Relaxed structures: Pbcn Mo2C(101) on Im-3m V(111)

2 cells of Mo2C(101) on 6 of V(111), with [10-1] along [1-21]; the film is strained by +4.5% and +3.8% in the plane and −3.0% along its normal. The learned potential PET-MAD placed the film on the substrate, for up to three pairs of terminations. DFT then relaxed up to 6 Å on each side of the interface, with the rest of the substrate held and the rest of the film rigid, and the same atoms of each slab alone.

The interface (28 C, 56 Mo and 84 V atoms), relaxed in r2SCAN+rVV10:
168
Lattice="0 7.2968 0 -12.6383 0 0 0 0 35.84" pbc="T T F"
V -12.63 2.427 6.62
V -8.418 2.427 6.62
V -4.205 2.427 6.62
V -10.524 6.075 6.62
V -6.311 6.075 6.62
V -2.098 6.075 6.62
V -10.524 3.641 7.406
V -6.311 3.641 7.406
V -2.098 3.641 7.406
V -12.63 7.29 7.406
V -8.417 7.29 7.406
V -4.204 7.29 7.406
V -10.526 1.209 7.987
V -6.313 1.209 7.987
V -2.1 1.209 7.987
V -12.632 4.857 7.987
V -8.419 4.857 7.987
V -4.207 4.857 7.987
V -12.634 2.43 8.924
V -8.421 2.43 8.924
V -4.209 2.43 8.924
V -10.528 6.078 8.924
V -6.315 6.078 8.924
V -2.102 6.078 8.924
V -10.529 3.646 9.801
V -6.316 3.646 9.801
V -2.103 3.646 9.801
V -12.635 7.295 9.801
V -8.423 7.295 9.801
V -4.21 7.295 9.801
V -10.531 1.215 10.671
V -6.318 1.215 10.671
V -2.106 1.215 10.671
V -8.425 4.863 10.671
V -4.212 4.863 10.671
V 0.001 4.863 10.671
V -8.426 2.432 11.513
V -4.213 2.432 11.513
V 0 2.432 11.513
V -10.532 6.081 11.513
V -6.319 6.081 11.513
V -2.106 6.081 11.513
V -10.558 3.606 12.293
V -6.244 3.662 12.335
V -8.389 7.269 12.275
V -0.086 7.295 12.331
V -4.193 0.02 12.4
V -2.149 3.675 12.389
V -10.579 1.119 13.114
V -8.354 4.812 13.107
V -6.258 1.226 13.204
V -0.104 4.859 13.195
V -2.158 1.251 13.307
V -4.168 4.948 13.308
V -8.374 2.361 13.934
V -10.563 6.017 13.899
V -0.1 2.383 14.036
V -6.224 6.091 14.097
V -4.191 2.519 14.17
V -2.133 6.158 14.226
V -10.551 3.529 14.62
V -8.395 7.247 14.759
V -6.198 3.652 14.961
V -0.067 7.273 14.967
V -4.199 0.082 15.077
V -2.144 3.707 15.071
V -10.543 1.008 15.647
V -8.293 4.792 15.571
V -0.064 4.838 15.738
V -6.327 1.215 15.799
V -2.162 1.288 16.09
V -4.177 5.025 16.058
V -10.496 5.805 16.303
V -8.345 2.268 16.387
V -12.607 2.303 16.513
V -4.252 2.517 16.711
V -6.416 6.12 16.725
V -10.484 3.443 16.947
V -1.95 6.23 16.98
V -8.681 7.126 17.206
V -4.558 0.056 17.632
V -11.977 7.146 17.591
V -6.021 3.7 17.659
Mo -2.15 3.749 17.671
Mo -8.417 4.291 18.026
V -12.341 4.3 18.182
C -2.514 0.032 18.719
Mo -7.039 1.505 18.706
C -4.115 3.729 18.677
Mo -0.915 1.498 18.806
Mo -10.254 1.592 18.79
C -10.387 3.733 19.011
C -8.698 0.112 19.125
Mo -3.828 1.693 19.159
Mo -3.88 5.7 19.288
Mo -10.284 5.871 19.326
Mo -7.056 6.029 19.333
Mo -0.981 5.913 19.524
Mo -5.604 3.557 20.385
Mo -2.341 3.578 20.415
Mo -8.785 3.476 20.494
Mo -11.818 3.551 20.589
C -7.109 2.062 20.734
C -5.468 5.673 20.737
C -0.777 2.024 20.808
C -11.83 5.692 20.804
Mo -11.8 0.51 20.956
Mo -5.513 0.522 20.993
Mo -2.318 0.504 21.026
Mo -8.673 0.627 21.081
Mo -7.112 5.536 22.136
Mo -0.823 5.504 22.173
Mo -10.278 5.591 22.227
Mo -3.976 5.558 22.212
C -2.408 4.044 22.445
C -10.317 0.42 22.467
C -3.972 0.384 22.455
C -8.683 4.096 22.459
Mo -3.949 2.512 22.699
Mo -7.113 2.613 22.742
Mo -10.216 2.539 22.76
Mo -0.854 2.592 22.766
Mo -8.675 0.215 23.859
Mo -2.355 0.215 23.859
Mo -11.84 0.276 23.905
Mo -5.521 0.276 23.905
C -11.827 2.416 24.158
C -5.508 2.416 24.158
C -7.091 6.059 24.157
C -0.772 6.059 24.157
Mo -11.838 4.557 24.403
Mo -8.682 4.611 24.449
Mo -5.519 4.557 24.403
Mo -2.363 4.611 24.449
Mo -7.125 2.216 25.509
Mo -0.805 2.216 25.509
Mo -10.341 2.307 25.656
Mo -4.022 2.307 25.656
C -8.74 0.811 25.84
C -2.421 0.811 25.84
C -10.269 4.448 25.85
C -3.95 4.448 25.85
Mo -10.258 6.551 26.106
Mo -7.119 6.647 26.129
Mo -3.939 6.551 26.106
Mo -0.8 6.647 26.129
Mo -11.896 4.238 27.282
Mo -8.559 4.166 27.271
Mo -5.577 4.238 27.282
Mo -2.24 4.166 27.271
C -7.072 2.73 27.621
C -0.753 2.73 27.621
C -11.893 6.398 27.572
C -5.573 6.398 27.572
Mo -11.929 1.266 27.723
Mo -5.61 1.266 27.723
Mo -8.576 1.216 27.826
Mo -2.257 1.216 27.826
Mo -7.401 6.151 28.686
Mo -1.081 6.151 28.686
Mo -10.262 6.483 28.798
Mo -3.943 6.483 28.798
Mo -10.207 3.316 28.992
Mo -3.887 3.316 28.992
C -10.328 1.246 29.076
C -4.009 1.246 29.076
C -8.92 4.918 29.288
C -2.6 4.918 29.288

The strained slab of Pbcn Mo2C(101) alone (28 C and 56 Mo atoms), relaxed in r2SCAN+rVV10:
84
Lattice="0 7.2968 0 -12.6383 0 0 0 0 25.6" pbc="T T F"
Mo -8.298 3.746 7.178
Mo -1.979 3.746 7.178
C -8.759 0.011 7.911
C -2.44 0.011 7.911
Mo -7.298 1.499 7.988
Mo -0.978 1.499 7.988
C -10.186 3.661 8.002
C -3.867 3.661 8.002
Mo -10.193 1.505 8.226
Mo -3.873 1.505 8.227
Mo -10.07 5.752 8.556
Mo -7.356 5.843 8.586
Mo -3.75 5.752 8.556
Mo -1.036 5.843 8.585
Mo -11.809 3.526 9.409
Mo -5.49 3.526 9.409
Mo -8.617 3.48 9.604
Mo -2.298 3.48 9.604
C -11.847 5.629 9.763
C -5.528 5.629 9.763
C -7.051 1.962 9.893
C -0.732 1.962 9.894
Mo -11.768 0.469 10.024
Mo -5.449 0.469 10.023
Mo -8.689 0.524 10.167
Mo -2.37 0.524 10.167
Mo -7.084 5.455 11.232
Mo -0.765 5.455 11.232
Mo -10.283 5.512 11.262
Mo -3.964 5.512 11.262
C -10.306 0.346 11.572
C -3.986 0.346 11.572
C -8.678 4.023 11.604
C -2.359 4.022 11.604
Mo -10.245 2.483 11.848
Mo -3.926 2.483 11.848
Mo -7.108 2.554 11.86
Mo -0.789 2.554 11.86
Mo -11.833 0.224 13.012
Mo -8.667 0.162 12.967
Mo -5.513 0.224 13.012
Mo -2.348 0.162 12.967
C -11.82 2.363 13.266
C -5.501 2.363 13.266
C -7.084 6.006 13.265
C -0.764 6.006 13.265
Mo -11.831 4.504 13.511
Mo -5.511 4.504 13.511
Mo -8.675 4.558 13.556
Mo -2.356 4.558 13.556
Mo -7.117 2.163 14.616
Mo -0.798 2.163 14.616
Mo -10.334 2.254 14.764
Mo -4.015 2.254 14.764
C -8.732 0.758 14.948
C -2.413 0.758 14.948
C -10.262 4.395 14.958
C -3.943 4.395 14.958
Mo -10.251 6.498 15.214
Mo -3.932 6.498 15.214
Mo -7.112 6.594 15.237
Mo -0.793 6.594 15.237
Mo -8.552 4.114 16.379
Mo -2.233 4.114 16.379
Mo -11.889 4.186 16.389
Mo -5.57 4.186 16.389
C -7.065 2.677 16.729
C -0.746 2.677 16.729
C -11.885 6.345 16.68
C -5.566 6.345 16.68
Mo -11.922 1.213 16.831
Mo -5.603 1.213 16.831
Mo -8.569 1.163 16.934
Mo -2.249 1.163 16.934
Mo -7.393 6.099 17.794
Mo -1.074 6.099 17.794
Mo -10.255 6.431 17.906
Mo -3.936 6.431 17.906
Mo -10.199 3.263 18.1
Mo -3.88 3.263 18.1
C -10.32 1.193 18.184
C -4.001 1.193 18.184
C -8.912 4.865 18.396
C -2.593 4.865 18.396

The interface (28 C, 56 Mo and 84 V atoms), relaxed in r2SCAN+rVV10:
168
Lattice="0 7.2968 0 -12.6383 0 0 0 0 35.84" pbc="T T F"
V -12.63 2.427 6.657
V -8.418 2.427 6.657
V -4.205 2.427 6.657
V -10.524 6.075 6.657
V -6.311 6.075 6.657
V -2.098 6.075 6.657
V -10.524 3.641 7.442
V -6.311 3.641 7.442
V -2.098 3.641 7.442
V -12.63 7.29 7.442
V -8.417 7.29 7.442
V -4.204 7.29 7.442
V -10.526 1.209 8.023
V -6.313 1.209 8.023
V -2.1 1.209 8.023
V -12.632 4.857 8.023
V -8.419 4.857 8.023
V -4.207 4.857 8.023
V -12.634 2.43 8.96
V -8.421 2.43 8.96
V -4.209 2.43 8.96
V -10.528 6.078 8.96
V -6.315 6.078 8.96
V -2.102 6.078 8.96
V -10.529 3.646 9.837
V -6.316 3.646 9.837
V -2.103 3.646 9.837
V -12.635 7.295 9.837
V -8.423 7.295 9.837
V -4.21 7.295 9.837
V -10.531 1.215 10.707
V -6.318 1.215 10.707
V -2.106 1.215 10.707
V -8.425 4.863 10.707
V -4.212 4.863 10.707
V 0.001 4.863 10.707
V -8.426 2.432 11.549
V -4.213 2.432 11.549
V 0 2.432 11.549
V -10.532 6.081 11.549
V -6.319 6.081 11.549
V -2.106 6.081 11.549
V -8.404 0.012 12.337
V -4.205 -0.001 12.399
V -10.511 3.605 12.361
V -6.285 3.65 12.368
V -2.138 3.67 12.382
V -0.032 7.29 12.365
V -10.534 1.21 13.222
V -2.16 1.2 13.246
V -8.373 4.788 13.183
V -0.047 4.859 13.207
V -6.313 1.246 13.274
V -4.168 4.896 13.304
V -10.531 6.032 13.909
V -0.038 2.427 13.996
V -4.228 2.457 14.118
V -6.239 6.083 14.1
V -8.432 2.459 14.177
V -2.107 6.106 14.161
V -8.399 7.263 14.709
V -4.215 0.001 14.977
V -10.543 3.559 14.978
V -6.21 3.666 15.03
V -2.151 3.668 15.034
V 0.001 7.235 14.975
V -8.136 4.786 15.744
V -10.43 1.207 15.838
V -6.474 1.281 15.835
V -0.088 4.865 15.829
V -2.249 1.227 15.886
V -4.102 4.854 16.13
V -10.297 5.651 16.232
V -0.066 2.191 16.28
V -4.28 2.358 16.608
V -6.313 6.103 16.625
V -1.981 6.275 16.797
V -8.554 7.155 17.056
V -8.74 2.887 17.157
V -11.696 6.93 17.436
V -1.931 3.616 17.542
V -4.544 7.212 17.543
V -11.461 3.672 17.616
V -6.03 3.661 17.703
C -3.948 3.617 18.236
Mo -6.793 1.27 18.508
Mo -0.597 1.28 18.537
C -2.113 7.054 18.718
Mo -9.965 1.298 18.792
C -9.874 3.403 18.823
Mo -3.467 1.509 18.859
C -8.429 7.099 18.977
Mo -9.928 5.502 19.068
Mo -3.581 5.488 19.08
Mo -0.504 5.566 19.057
Mo -6.873 5.681 19.133
Mo -8.24 3.334 20.12
Mo -5.223 3.3 20.175
Mo -1.971 3.3 20.177
Mo -11.493 3.249 20.281
C -6.717 1.784 20.52
C -0.443 1.759 20.538
C -11.489 5.381 20.502
C -5.179 5.426 20.483
Mo -5.163 0.252 20.735
Mo -11.542 0.194 20.754
Mo -1.958 0.199 20.796
Mo -8.252 0.338 20.915
Mo -0.485 5.243 21.894
Mo -6.787 5.261 21.886
Mo -9.94 5.27 21.985
Mo -3.647 5.266 21.968
C -9.971 0.103 22.2
C -3.625 0.102 22.189
C -8.348 3.771 22.16
C -2.056 3.76 22.195
Mo -9.931 2.233 22.441
Mo -3.621 2.224 22.449
Mo -6.803 2.315 22.516
Mo -0.496 2.296 22.518
Mo -8.33 7.225 23.601
Mo -2.011 7.225 23.601
Mo -11.495 7.287 23.646
Mo -5.176 7.287 23.646
C -11.483 2.129 23.9
C -5.163 2.129 23.9
C -6.746 5.772 23.899
C -0.427 5.772 23.899
Mo -11.493 4.27 24.145
Mo -5.174 4.27 24.145
Mo -8.338 4.324 24.19
Mo -2.019 4.324 24.19
Mo -6.76 1.928 25.299
Mo -0.44 1.928 25.299
Mo -9.941 1.981 25.338
Mo -3.622 1.981 25.338
C -9.946 4.138 25.545
C -3.627 4.138 25.545
C -8.354 0.514 25.608
C -2.035 0.514 25.608
Mo -9.89 6.26 25.848
Mo -3.57 6.26 25.848
Mo -6.764 6.359 25.885
Mo -0.445 6.359 25.885
Mo -8.374 3.957 26.982
Mo -2.054 3.957 26.982
Mo -11.413 3.986 27.086
Mo -5.094 3.986 27.086
C -6.718 2.493 27.291
C -0.398 2.493 27.291
C -11.472 6.135 27.319
C -5.153 6.135 27.319
Mo -11.498 0.954 27.522
Mo -5.179 0.954 27.522
Mo -8.247 0.948 27.627
Mo -1.928 0.948 27.627
Mo -6.936 5.827 28.448
Mo -0.617 5.827 28.448
Mo -9.787 6.098 28.575
Mo -3.467 6.098 28.575
C -9.939 0.88 28.883
C -3.619 0.88 28.883
Mo -9.864 2.957 28.911
Mo -3.544 2.957 28.911
Mo -6.883 3.238 29.098
Mo -0.564 3.238 29.098
C -8.484 4.559 29.201
C -2.165 4.559 29.201

The strained slab of Pbcn Mo2C(101) alone (28 C and 56 Mo atoms), relaxed in r2SCAN+rVV10:
84
Lattice="0 7.2968 0 -12.6383 0 0 0 0 24" pbc="T T F"
C -8.528 6.972 6.67
C -2.208 6.972 6.67
Mo -6.894 0.977 6.794
Mo -0.574 0.978 6.794
Mo -9.9 1.272 7.008
Mo -3.581 1.273 7.008
C -9.975 3.349 6.982
C -3.656 3.35 6.982
Mo -9.8 5.398 7.298
Mo -3.481 5.398 7.298
Mo -6.974 5.681 7.442
Mo -0.655 5.681 7.442
Mo -11.521 3.294 8.339
Mo -8.253 3.279 8.256
Mo -5.202 3.295 8.339
Mo -1.934 3.279 8.256
C -6.743 1.731 8.602
C -0.424 1.731 8.602
C -11.48 5.408 8.557
C -5.161 5.408 8.557
Mo -11.438 0.256 8.806
Mo -5.119 0.256 8.806
Mo -8.396 0.273 8.887
Mo -2.077 0.273 8.887
Mo -6.794 5.208 9.988
Mo -0.475 5.208 9.988
Mo -9.931 5.269 10.029
Mo -3.612 5.269 10.029
C -9.967 0.091 10.348
C -3.648 0.091 10.348
C -8.347 3.736 10.26
C -2.028 3.736 10.259
Mo -9.94 2.232 10.58
Mo -3.621 2.232 10.58
Mo -6.803 2.264 10.598
Mo -0.484 2.264 10.598
Mo -8.341 7.207 11.704
Mo -2.022 7.207 11.704
Mo -11.507 7.269 11.75
Mo -5.187 7.269 11.75
C -11.494 2.111 12.004
C -5.175 2.111 12.004
C -6.757 5.754 12.003
C -0.438 5.754 12.003
Mo -11.504 4.252 12.249
Mo -5.185 4.252 12.249
Mo -8.349 4.306 12.294
Mo -2.03 4.306 12.294
Mo -6.771 1.91 13.403
Mo -0.452 1.91 13.403
Mo -9.952 1.963 13.442
Mo -3.633 1.963 13.442
C -9.957 4.12 13.649
C -3.638 4.12 13.649
C -8.365 0.496 13.712
C -2.046 0.496 13.712
Mo -9.901 6.241 13.952
Mo -3.582 6.241 13.952
Mo -6.775 6.341 13.989
Mo -0.456 6.341 13.989
Mo -8.385 3.939 15.086
Mo -2.066 3.939 15.086
Mo -11.425 3.968 15.19
Mo -5.105 3.968 15.19
C -6.729 2.475 15.395
C -0.41 2.475 15.395
C -11.483 6.117 15.422
C -5.164 6.117 15.422
Mo -11.509 0.936 15.626
Mo -5.19 0.936 15.626
Mo -8.258 0.93 15.731
Mo -1.939 0.93 15.731
Mo -6.948 5.809 16.552
Mo -0.628 5.809 16.552
Mo -9.798 6.08 16.679
Mo -3.479 6.08 16.679
C -9.95 0.862 16.987
C -3.631 0.862 16.987
Mo -9.875 2.939 17.015
Mo -3.555 2.939 17.015
Mo -6.894 3.22 17.202
Mo -0.575 3.22 17.202
C -8.495 4.54 17.305
C -2.176 4.54 17.305

The interface (28 C, 56 Mo and 84 V atoms), relaxed in r2SCAN+rVV10:
168
Lattice="0 7.2968 0 -12.6383 0 0 0 0 38.4" pbc="T T F"
V -12.63 2.427 7.661
V -8.418 2.427 7.661
V -4.205 2.427 7.661
V -10.524 6.075 7.661
V -6.311 6.075 7.661
V -2.098 6.075 7.661
V -10.524 3.641 8.447
V -6.311 3.641 8.447
V -2.098 3.641 8.447
V -12.63 7.29 8.447
V -8.417 7.29 8.447
V -4.204 7.29 8.447
V -10.526 1.209 9.027
V -6.313 1.209 9.027
V -2.1 1.209 9.027
V -12.632 4.857 9.027
V -8.419 4.857 9.027
V -4.207 4.857 9.027
V -12.634 2.43 9.964
V -8.421 2.43 9.964
V -4.209 2.43 9.964
V -10.528 6.078 9.964
V -6.315 6.078 9.964
V -2.102 6.078 9.964
V -10.529 3.646 10.842
V -6.316 3.646 10.842
V -2.103 3.646 10.842
V -12.635 7.295 10.842
V -8.423 7.295 10.842
V -4.21 7.295 10.842
V -10.531 1.215 11.712
V -6.318 1.215 11.712
V -2.106 1.215 11.712
V -8.425 4.863 11.712
V -4.212 4.863 11.712
V 0.001 4.863 11.712
V -8.426 2.432 12.554
V -4.213 2.432 12.554
V 0 2.432 12.554
V -10.532 6.081 12.554
V -6.319 6.081 12.554
V -2.106 6.081 12.554
V -2.132 3.668 13.35
V -4.201 0 13.365
V -10.514 3.631 13.36
V -6.312 3.646 13.412
V -12.624 7.28 13.377
V -8.438 7.279 13.384
V -10.515 1.16 14.242
V -6.321 1.248 14.247
V -2.143 1.206 14.223
V -12.61 4.871 14.2
V -8.442 4.811 14.266
V -4.185 4.887 14.264
V -12.63 2.4 14.969
V -8.439 2.438 15.133
V -4.237 2.501 15.141
V -10.537 6.018 15.125
V -6.295 6.091 15.07
V -2.064 6.101 15.093
V -2.128 3.7 15.925
V -8.442 7.246 15.878
V -4.201 0.011 15.974
V -10.521 3.579 15.987
V -6.314 3.628 16.037
V -12.575 7.19 15.995
V -12.613 4.729 16.717
V -2.321 1.229 16.765
V -6.301 1.261 16.806
V -10.419 1.128 16.909
V -8.514 4.786 16.92
V -4.005 4.941 16.927
V -0.125 2.048 17.235
V -6.174 5.839 17.464
V -1.736 6.284 17.688
V -8.537 2.478 17.874
V -4.145 2.642 17.874
V -10.824 6.089 17.856
V -8.073 7.106 18.158
V -1.565 3.597 18.403
V -4.668 0.047 18.529
V -11.106 3.292 18.47
V -6.37 3.152 18.597
V -12.549 0.825 19.351
Mo -2.777 1.011 19.539
C -3.097 3.115 19.619
C -1.442 6.652 19.617
Mo -9.676 0.819 19.717
C -9.484 2.893 19.676
Mo -9.487 5.009 19.802
Mo -3.153 5.239 19.823
Mo -12.563 5.253 19.833
Mo -6.41 5.397 19.93
C -8.133 6.566 20.008
Mo -4.717 2.934 20.902
Mo -7.815 2.865 20.963
Mo -1.403 2.928 20.985
C -6.207 1.472 21.135
Mo -11.037 2.885 21.131
C -4.707 5.076 21.239
C -12.593 1.391 21.283
C -10.984 5.017 21.286
Mo -4.739 7.254 21.498
Mo -11.118 7.11 21.627
Mo -1.452 7.154 21.64
Mo -7.618 0.051 21.752
Mo -6.282 4.896 22.675
Mo -3.141 4.892 22.735
Mo 0 4.864 22.686
Mo -9.475 4.89 22.818
C -7.855 3.418 22.963
C -1.567 3.383 22.981
C -9.458 7.02 22.973
C -3.157 7.038 22.964
Mo -9.437 1.854 23.242
Mo -3.145 1.852 23.225
Mo -0.007 1.902 23.32
Mo -6.274 1.993 23.285
Mo -7.869 6.804 24.38
Mo -1.538 6.826 24.39
Mo -10.993 6.917 24.449
Mo -4.695 6.918 24.404
C -10.981 1.746 24.692
C -4.662 1.746 24.692
C -12.563 5.389 24.691
C -6.244 5.389 24.691
Mo -10.991 3.887 24.938
Mo -4.672 3.887 24.938
Mo -7.836 3.941 24.983
Mo -1.517 3.941 24.983
Mo -12.567 1.537 26.09
Mo -6.248 1.537 26.09
Mo -9.42 1.613 26.116
Mo -3.101 1.613 26.116
C -7.85 0.094 26.332
C -1.531 0.094 26.332
C -9.445 3.768 26.368
C -3.126 3.768 26.368
Mo -9.437 5.904 26.666
Mo -3.118 5.904 26.666
Mo -12.561 5.98 26.699
Mo -6.241 5.98 26.699
Mo -7.836 3.603 27.764
Mo -1.517 3.603 27.764
Mo -10.887 3.636 27.915
Mo -4.568 3.636 27.915
C -12.494 2.15 28.052
C -6.175 2.15 28.052
C -11.004 5.789 28.193
C -4.685 5.789 28.193
Mo -7.812 0.657 28.308
Mo -1.492 0.657 28.308
Mo -10.909 0.627 28.433
Mo -4.59 0.627 28.433
Mo -6.465 5.578 29.38
Mo -0.146 5.578 29.38
Mo -9.264 5.673 29.387
Mo -2.945 5.673 29.387
Mo -9.32 2.606 29.752
Mo -3.001 2.606 29.752
C -9.417 0.446 29.919
C -3.098 0.446 29.919
Mo -6.488 2.598 29.951
Mo -0.168 2.598 29.951
C -7.885 4.131 29.962
C -1.566 4.131 29.962
Mo -7.572 0.346 30.745
Mo -1.253 0.346 30.745

The strained slab of Pbcn Mo2C(101) alone (28 C and 56 Mo atoms), relaxed in r2SCAN+rVV10:
84
Lattice="0 7.2968 0 -12.6383 0 0 0 0 25.6" pbc="T T F"
C -8.086 6.498 7.163
C -1.767 6.498 7.163
C -9.489 2.913 7.407
C -3.17 2.913 7.407
Mo -9.367 0.82 7.494
Mo -3.048 0.82 7.494
Mo -9.403 4.961 7.714
Mo -3.084 4.961 7.714
Mo -6.54 5.301 7.788
Mo -0.221 5.301 7.788
Mo -7.736 2.933 8.666
Mo -1.417 2.933 8.666
Mo -11.051 2.898 8.775
Mo -4.732 2.898 8.775
C -12.553 1.423 8.884
C -6.234 1.423 8.884
C -11.034 5.063 8.901
C -4.715 5.063 8.901
Mo -11.054 7.218 9.164
Mo -4.734 7.218 9.164
Mo -7.737 7.276 9.151
Mo -1.418 7.276 9.151
Mo -12.576 4.812 10.341
Mo -6.257 4.812 10.341
Mo -9.477 4.894 10.406
Mo -3.158 4.894 10.406
C -7.872 3.37 10.633
C -1.553 3.37 10.633
C -9.443 7.02 10.635
C -3.124 7.02 10.635
Mo -9.441 1.832 10.903
Mo -3.122 1.832 10.903
Mo -6.321 1.9 10.986
Mo -0.001 1.9 10.986
Mo -7.816 6.851 12.017
Mo -1.497 6.851 12.017
Mo -10.987 6.897 12.102
Mo -4.668 6.897 12.102
C -10.977 1.729 12.348
C -4.658 1.729 12.348
C -12.56 5.372 12.347
C -6.241 5.372 12.347
Mo -10.988 3.87 12.593
Mo -7.832 3.924 12.638
Mo -4.669 3.87 12.593
Mo -1.513 3.924 12.638
Mo -12.563 1.52 13.745
Mo -6.244 1.52 13.745
Mo -9.416 1.596 13.771
Mo -3.097 1.596 13.771
C -7.847 0.077 13.988
C -1.528 0.077 13.988
C -9.441 3.751 14.023
C -3.122 3.751 14.023
Mo -9.434 5.887 14.322
Mo -3.115 5.887 14.322
Mo -12.557 5.963 14.354
Mo -6.238 5.963 14.354
Mo -7.833 3.586 15.42
Mo -1.514 3.586 15.42
Mo -10.884 3.619 15.571
Mo -4.565 3.619 15.571
C -12.491 2.133 15.707
C -6.171 2.133 15.707
C -11 5.772 15.848
C -4.681 5.772 15.848
Mo -7.808 0.64 15.963
Mo -1.489 0.64 15.963
Mo -10.906 0.61 16.088
Mo -4.587 0.61 16.088
Mo -6.462 5.561 17.035
Mo -0.142 5.561 17.035
Mo -9.261 5.655 17.043
Mo -2.941 5.655 17.043
Mo -9.316 2.589 17.407
Mo -2.997 2.589 17.407
C -9.414 0.429 17.574
C -3.094 0.429 17.574
Mo -6.484 2.581 17.606
Mo -0.165 2.581 17.606
C -7.881 4.114 17.617
C -1.562 4.114 17.617
Mo -7.568 0.33 18.401
Mo -1.249 0.33 18.401
